Relaxed structures: P213 RuSi(110) on F-43m BeTe(110)

2 cells of RuSi(110) on 3 of BeTe(110), with [1-10] along [1-1-2]; the film is strained by +4.0% and +4.0% in the plane and −2.8% along its normal. The learned potential PET-MAD placed the film on the substrate, for up to three pairs of terminations. DFT then relaxed up to 6 Å on each side of the interface, with the rest of the substrate held and the rest of the film rigid, and the same atoms of each slab alone.

The interface (30 Be, 56 Ru, 56 Si and 30 Te atoms), relaxed in r2SCAN+rVV10:
172
Lattice="3.9915 5.6448 0 -7.983 5.6448 0 0 0 56" pbc="T T F"
Te 0.005 1.301 7.335
Te -3.986 6.946 7.335
Te 0.005 6.946 7.335
Be -1.99 2.413 7.977
Be -5.982 8.058 7.977
Be -1.99 8.058 7.977
Be 0.002 0.013 9.417
Be -3.989 5.658 9.417
Be 0.002 5.658 9.417
Te -5.985 4.237 9.499
Te -1.993 4.237 9.499
Te 1.998 4.237 9.499
Te 0.002 1.399 11.464
Be -1.994 2.812 11.49
Te -3.989 7.044 11.464
Te 0.002 7.044 11.464
Be -5.985 8.457 11.49
Be -1.994 8.457 11.49
Be 0 0 13.46
Te -5.987 4.234 13.46
Te -1.996 4.234 13.46
Te 1.996 4.234 13.46
Be -3.991 5.645 13.46
Be 0 5.645 13.46
Te 0 1.411 15.456
Be -1.996 2.822 15.456
Be 1.996 2.822 15.456
Te -3.991 7.056 15.456
Te 0 7.056 15.456
Be -1.996 8.467 15.456
Be 0 0 17.452
Te -5.987 4.234 17.452
Te -1.996 4.234 17.452
Te 1.996 4.234 17.452
Be -3.991 5.645 17.452
Be 0 5.645 17.452
Te 0 1.411 19.448
Be -1.996 2.822 19.448
Be 1.996 2.822 19.448
Te -3.991 7.056 19.448
Te 0 7.056 19.448
Be -1.996 8.467 19.448
Te -2.008 4.234 21.432
Te -5.971 4.255 21.385
Be 0.007 5.623 21.436
Be -3.977 5.678 21.446
Te 1.988 4.218 21.458
Be 3.975 5.631 21.464
Be -5.972 8.317 23.334
Be -2.03 8.376 23.256
Be -2.07 2.786 23.37
Te -0.084 1.4 23.506
Te -3.97 7.019 23.451
Te 0.003 6.984 23.473
Te -5.982 4.461 25.053
Te -2.165 4.415 25.34
Be 0.042 5.345 25.511
Te 1.785 3.669 25.591
Be 0.361 0.767 25.967
Be -2.384 6.803 26.697
Si -3.795 9.5 26.76
Si 0.187 7.113 26.854
Si -1.337 2.981 27.429
Ru 2.491 6.253 27.373
Ru -1.374 8.891 27.384
Si -5.294 5.806 27.527
Ru 1.063 2.083 27.834
Ru -2.922 4.838 28.021
Ru 0.02 5.005 28.193
Ru -3.922 7.658 28.163
Si 2.217 4.101 28.849
Ru -3.382 10.517 28.829
Si -1.685 6.804 28.936
Ru 0.644 7.751 28.984
Si -0.642 1.218 29.464
Si -4.661 4.027 29.52
Si -1.695 4.027 29.908
Si -5.736 6.88 29.88
Ru 0.619 3.397 30.521
Si 0.595 5.866 30.502
Si -3.423 8.691 30.467
Ru -3.391 6.216 30.555
Ru -1.864 2.011 31.346
Ru -5.919 4.844 31.318
Ru 3.094 4.853 31.273
Ru -0.89 7.674 31.315
Si 0.307 1.21 32.119
Si -3.684 4.032 32.119
Ru -1.389 4.837 32.095
Ru -5.38 7.659 32.095
Si 1.314 4.02 32.695
Si -2.677 6.842 32.695
Si 0.274 6.784 33.154
Si -3.718 9.607 33.154
Si -1.401 3.032 33.728
Si -5.393 5.855 33.728
Ru 2.598 6.241 33.752
Ru -1.393 9.064 33.752
Ru 1.114 2.028 34.518
Ru -2.878 4.85 34.518
Ru 0.089 4.817 34.56
Ru -3.902 7.639 34.56
Si 2.303 4.032 35.349
Si -1.689 6.855 35.349
Ru 0.607 7.659 35.324
Ru -3.384 10.482 35.324
Si -0.682 1.198 35.925
Si -4.673 4.02 35.925
Si -1.722 3.962 36.384
Si -5.714 6.784 36.384
Ru 0.603 3.419 36.981
Si 0.594 5.855 36.958
Ru -3.389 6.241 36.981
Si -3.397 8.677 36.958
Ru 3.11 4.85 37.748
Ru -0.882 7.673 37.748
Ru -1.906 1.995 37.789
Ru -5.898 4.817 37.789
Si 0.307 1.21 38.578
Si -3.684 4.032 38.578
Ru -1.389 4.837 38.554
Ru -5.38 7.659 38.554
Si 1.314 4.02 39.154
Si -2.677 6.842 39.154
Si 0.274 6.784 39.613
Si -3.718 9.607 39.613
Si -1.401 3.032 40.187
Si -5.393 5.855 40.187
Ru 2.598 6.241 40.211
Ru -1.393 9.064 40.211
Ru 1.114 2.028 40.977
Ru 0.089 4.817 41.019
Ru -2.878 4.85 40.977
Ru -3.902 7.639 41.019
Si 2.303 4.032 41.808
Si -1.689 6.855 41.808
Ru 0.607 7.659 41.784
Ru -3.384 10.482 41.784
Si -0.682 1.198 42.384
Si -4.673 4.02 42.384
Si -1.722 3.962 42.843
Si -5.714 6.784 42.843
Ru 0.603 3.419 43.441
Si 0.594 5.855 43.417
Ru -3.389 6.241 43.441
Si -3.397 8.677 43.417
Ru -1.902 2.013 44.234
Ru -5.894 4.835 44.234
Ru 3.106 4.857 44.18
Ru -0.886 7.679 44.18
Si 0.31 1.294 45.045
Si -3.681 4.117 45.045
Ru -1.374 4.829 45.017
Ru -5.366 7.651 45.017
Si 1.249 4.021 45.611
Si -2.742 6.843 45.611
Si 0.351 6.917 46.035
Si -3.64 9.74 46.035
Ru 2.587 6.187 46.592
Ru -1.404 9.01 46.592
Si -1.366 3.159 46.866
Si -5.358 5.981 46.866
Ru 1.015 2.17 47.352
Ru -2.977 4.992 47.352
Ru 0.119 5.012 47.455
Ru -3.873 7.834 47.455
Si 2.451 4.061 47.967
Si -1.541 6.884 47.967
Ru 0.784 7.792 48.159
Ru -3.208 10.614 48.159
Si -0.785 1.257 48.697
Si -4.777 4.08 48.697

The strained slab of P213 RuSi(110) alone (56 Ru and 56 Si atoms), relaxed in r2SCAN+rVV10:
112
Lattice="3.9915 5.6448 0 -7.983 5.6448 0 0 0 35.84" pbc="T T F"
Si 0.232 6.73 6.962
Si -3.762 9.556 6.963
Ru 2.552 6.122 7.528
Ru -1.441 8.947 7.528
Si -1.362 2.884 7.593
Si -5.353 5.707 7.593
Ru 0.986 1.874 8.254
Ru -3.006 4.696 8.254
Ru -0.051 4.772 8.314
Ru -4.042 7.595 8.314
Si 2.211 3.915 8.784
Si -1.781 6.737 8.783
Ru 0.575 7.593 9.079
Ru -3.416 10.416 9.08
Si -0.757 1.059 9.648
Si -4.749 3.881 9.649
Si -1.715 3.924 10.06
Si -5.706 6.746 10.06
Si 0.542 5.764 10.64
Si -3.449 8.587 10.641
Ru 0.622 3.358 10.67
Ru -3.369 6.181 10.67
Ru -1.904 1.933 11.495
Ru -5.895 4.755 11.495
Ru 3.099 4.78 11.475
Ru -0.892 7.602 11.474
Ru -1.387 4.769 12.248
Ru -5.378 7.592 12.248
Si 0.309 1.143 12.273
Si -3.682 3.965 12.273
Si 1.316 3.953 12.848
Si -2.675 6.775 12.848
Si 0.276 6.717 13.308
Si -3.716 9.539 13.308
Si -1.399 2.965 13.882
Si -5.391 5.787 13.882
Ru 2.6 6.174 13.905
Ru -1.391 8.996 13.905
Ru 1.116 1.96 14.671
Ru 0.091 4.75 14.713
Ru -2.876 4.783 14.671
Ru -3.9 7.572 14.713
Si 2.305 3.965 15.502
Si -1.687 6.787 15.502
Ru 0.609 7.592 15.478
Ru -3.382 10.414 15.478
Si -0.68 1.13 16.078
Si -4.671 3.953 16.078
Si -1.72 3.894 16.537
Si -5.712 6.717 16.537
Ru 0.605 3.351 17.135
Si 0.596 5.787 17.111
Ru -3.387 6.174 17.135
Si -3.395 8.61 17.111
Ru -1.904 1.927 17.943
Ru -5.896 4.75 17.943
Ru 3.112 4.783 17.901
Ru -0.88 7.605 17.901
Si 0.309 1.143 18.732
Si -3.682 3.965 18.732
Ru -1.387 4.769 18.708
Ru -5.378 7.592 18.708
Si 1.316 3.953 19.308
Si -2.675 6.775 19.308
Si 0.276 6.717 19.767
Si -3.716 9.539 19.767
Si -1.399 2.965 20.341
Si -5.391 5.787 20.341
Ru 2.6 6.174 20.365
Ru -1.391 8.996 20.365
Ru 1.116 1.96 21.131
Ru -2.876 4.783 21.131
Ru 0.091 4.75 21.173
Ru -3.9 7.572 21.173
Ru 0.609 7.592 21.938
Ru -3.382 10.414 21.938
Si 2.305 3.965 21.962
Si -1.687 6.787 21.962
Si -0.68 1.13 22.538
Si -4.671 3.953 22.538
Si -1.72 3.894 22.997
Si -5.712 6.717 22.997
Ru 0.605 3.351 23.595
Si 0.596 5.787 23.571
Ru -3.387 6.174 23.595
Si -3.395 8.61 23.571
Ru 3.108 4.789 24.334
Ru -0.884 7.612 24.334
Ru -1.9 1.945 24.388
Ru -5.892 4.767 24.388
Si 0.312 1.227 25.199
Si -3.679 4.049 25.199
Ru -1.372 4.761 25.171
Ru -5.364 7.584 25.171
Si 1.251 3.954 25.765
Si -2.74 6.776 25.765
Si 0.353 6.85 26.189
Si -3.638 9.672 26.189
Ru 2.589 6.12 26.746
Ru -1.402 8.942 26.746
Si -1.364 3.091 27.02
Si -5.356 5.914 27.02
Ru 1.017 2.102 27.506
Ru -2.975 4.925 27.506
Ru 0.121 4.944 27.609
Ru -3.871 7.767 27.609
Si 2.453 3.994 28.121
Si -1.539 6.816 28.121
Ru 0.786 7.724 28.313
Ru -3.206 10.547 28.313
Si -0.783 1.19 28.851
Si -4.775 4.012 28.851
